Relaxed structures: LaAt3

Sheets with different numbers of (010) layers were taken from layered LaAt3, stacked as in the bulk. Each sheet stands free in vacuum, and its atoms and in-plane lattice relaxed.

LaAt3 (Cmcm), relaxed in rVV10 (our DFT code):
{"group": "Cmcm", "cell": {"a": 4.535, "b": 14.442, "c": 10.454}, "sites": [["At", "4c", 0, 0.425, 0.25], ["At", "8f", 0, 0.1408, 0.0637], ["La", "4c", 0, 0.2433, 0.75]]}

LaAt3 (Cmcm), relaxed in r2SCAN+D4 (our DFT code):
{"group": "Cmcm", "cell": {"a": 4.507, "b": 14.747, "c": 10.431}, "sites": [["At", "4c", 0, 0.4199, 0.25], ["At", "8f", 0, 0.1445, 0.0652], ["La", "4c", 0, 0.2426, 0.75]]}

LaAt3 (Cmcm), relaxed in LDA (CP2K):
{"group": "Cmcm", "cell": {"a": 4.421, "b": 14.356, "c": 10.154}, "sites": [["At", "4c", 0, 0.4238, 0.25], ["At", "8f", 0, 0.1428, 0.0635], ["La", "4c", 0, 0.2423, 0.75]]}

A sheet of LaAt3 (Cmcm), 1 layer, relaxed in r2SCAN+D3(BJ) (our DFT code):
8
Lattice="10.425 0 0 0 4.4856 0 0 0 18.0584" pbc="T T F"
At 7.819 2.243 6.492
At 0.688 0 7.472
At 4.525 0 7.472
La 7.819 0 8.893
La 2.606 2.243 9.165
At 5.9 2.243 10.586
At 9.737 2.243 10.586
At 2.606 0 11.567

A sheet of LaAt3 (Cmcm), 1 layer, relaxed in rVV10 (our DFT code):
8
Lattice="10.4538 0 0 0 4.5043 0 0 0 18.0584" pbc="T T F"
At 7.84 2.252 6.459
At 0.681 0 7.447
At 4.546 0 7.447
La 7.84 0 8.891
La 2.613 2.252 9.168
At 5.908 2.252 10.611
At 9.773 2.252 10.611
At 2.613 0 11.599

A sheet of LaAt3 (Cmcm), 1 layer, relaxed in r2SCAN+D4 (our DFT code):
8
Lattice="10.4446 0 0 0 4.4947 0 0 0 18.0584" pbc="T T F"
At 7.833 2.247 6.496
At 0.69 0 7.474
At 4.532 0 7.474
La 7.833 0 8.895
La 2.611 2.247 9.163
At 5.912 2.247 10.585
At 9.754 2.247 10.585
At 2.611 0 11.562

A sheet of LaAt3 (Cmcm), 1 layer, relaxed in LDA (CP2K):
8
Lattice="10.1361 0 0 0 4.4012 0 0 0 18.0584" pbc="T T F"
At 7.602 2.201 6.51
At 0.65 0 7.491
At 4.418 0 7.491
La 7.602 0 8.895
La 2.534 2.201 9.163
At 5.718 2.201 10.567
At 9.486 2.201 10.567
At 2.534 0 11.548

A sheet of LaAt3 (Cmcm), 2 layers, relaxed in r2SCAN+D3(BJ) (our DFT code):
16
Lattice="10.4133 0 0 0 4.4909 0 0 0 25.2809" pbc="T T F"
At 7.81 2.245 6.455
At 0.684 0 7.415
At 4.522 0 7.415
La 7.81 0 8.854
La 2.603 2.245 9.097
At 5.884 2.245 10.529
At 9.736 2.245 10.529
At 2.603 0 11.496
At 7.81 0 13.785
At 0.678 2.245 14.752
At 4.529 2.245 14.752
La 7.81 2.245 16.184
La 2.603 0 16.427
At 5.891 0 17.866
At 9.729 0 17.866
At 2.603 2.245 18.826

A sheet of LaAt3 (Cmcm), 2 layers, relaxed in rVV10 (our DFT code):
16
Lattice="10.4533 0 0 0 4.5178 0 0 0 25.2809" pbc="T T F"
At 7.84 2.259 6.465
At 0.679 0 7.424
At 4.547 0 7.424
La 7.84 0 8.892
La 2.613 2.259 9.129
At 5.894 2.259 10.587
At 9.786 2.259 10.587
At 2.613 0 11.563
At 7.84 0 13.718
At 0.667 2.259 14.694
At 4.559 2.259 14.694
La 7.84 2.259 16.152
La 2.613 0 16.389
At 5.906 0 17.857
At 9.774 0 17.857
At 2.613 2.259 18.816

A sheet of LaAt3 (Cmcm), 2 layers, relaxed in r2SCAN+D4 (our DFT code):
16
Lattice="10.4391 0 0 0 4.4998 0 0 0 25.2809" pbc="T T F"
At 7.829 2.25 6.424
At 0.688 0 7.384
At 4.531 0 7.384
La 7.829 0 8.822
La 2.61 2.25 9.064
At 5.902 2.25 10.497
At 9.757 2.25 10.497
At 2.61 0 11.463
At 7.829 0 13.818
At 0.682 2.25 14.784
At 4.537 2.25 14.784
La 7.829 2.25 16.217
La 2.61 0 16.459
At 5.908 0 17.896
At 9.751 0 17.896
At 2.61 2.25 18.857

A sheet of LaAt3 (Cmcm), 2 layers, relaxed in LDA (CP2K):
16
Lattice="10.1434 0 0 0 4.4107 0 0 0 25.2809" pbc="T T F"
At 7.608 2.205 6.541
At 0.65 0 7.503
At 4.422 0 7.503
La 7.608 0 8.922
La 2.536 2.205 9.167
At 5.716 2.205 10.581
At 9.499 2.205 10.581
At 2.536 0 11.554
At 7.608 0 13.727
At 0.645 2.205 14.7
At 4.427 2.205 14.7
La 7.608 2.205 16.114
La 2.536 0 16.358
At 5.721 0 17.778
At 9.494 0 17.778
At 2.536 2.205 18.74
